Relaxed structures: FePd4

Films of FePd4 with (110) faces were cut to different thicknesses. Each has the bulk's composition, and bare surfaces. Indices refer to the conventional cell of the ordered crystal (I4/m). On the cubic axes of the simpler crystal in which Fe and Pd aren't told apart, (110) is of the type {210}. The in-plane lattice was held at the bulk's, and all atoms relaxed.

FePd4 (I4/m), spin-polarized, relaxed in PBEsol (VASP):
{"group": "I4/m", "cell": {"a": 6.066, "c": 3.835}, "sites": [["Fe", "2a", 0, 0, 0], ["Pd", "8h", 0.1015, 0.7031, 0.5]]}

The (110) surface of FePd4 (I4/m), 4.3 Å film, spin-polarized, relaxed in PBEsol (VASP):
5
Lattice="3.8352 0 0 -1.9176 4.2894 0 0 0 16.4183" pbc="T T F"
Pd 0 0.75 6.668
Pd 1.918 2.506 7.322
Fe 1.918 0 8.209
Pd 0 1.784 9.096
Pd 1.918 3.539 9.751

The (110) surface of FePd4 (I4/m), 8.6 Å film, spin-polarized, relaxed in PBEsol (VASP):
10
Lattice="3.8352 0 0 -1.9176 4.2894 0 0 0 20.7078" pbc="T T F"
Pd 0 0.793 6.631
Pd 1.918 2.563 7.354
Fe 0 4.279 8.227
Pd 0 1.728 9.06
Pd 1.918 3.458 9.915
Pd 1.918 0.831 10.793
Pd 0 2.561 11.648
Fe 0 0.011 12.481
Pd 1.918 1.727 13.354
Pd 0 3.497 14.077

The (110) surface of FePd4 (I4/m), 12.9 Å film, spin-polarized, relaxed in PBEsol (VASP):
15
Lattice="3.8352 0 0 -1.9176 4.2894 0 0 0 24.9973" pbc="T T F"
Pd 0 0.797 6.637
Pd 1.918 2.562 7.355
Fe 0 4.269 8.21
Pd 0 1.728 9.064
Pd 1.918 3.458 9.918
Pd 1.918 0.836 10.794
Pd 0 2.573 11.659
Fe 0 0 12.499
Pd 1.918 1.717 13.339
Pd 0 3.453 14.203
Pd 0 0.832 15.079
Pd 1.918 2.562 15.934
Fe 1.918 0.021 16.788
Pd 0 1.727 17.642
Pd 1.918 3.493 18.36
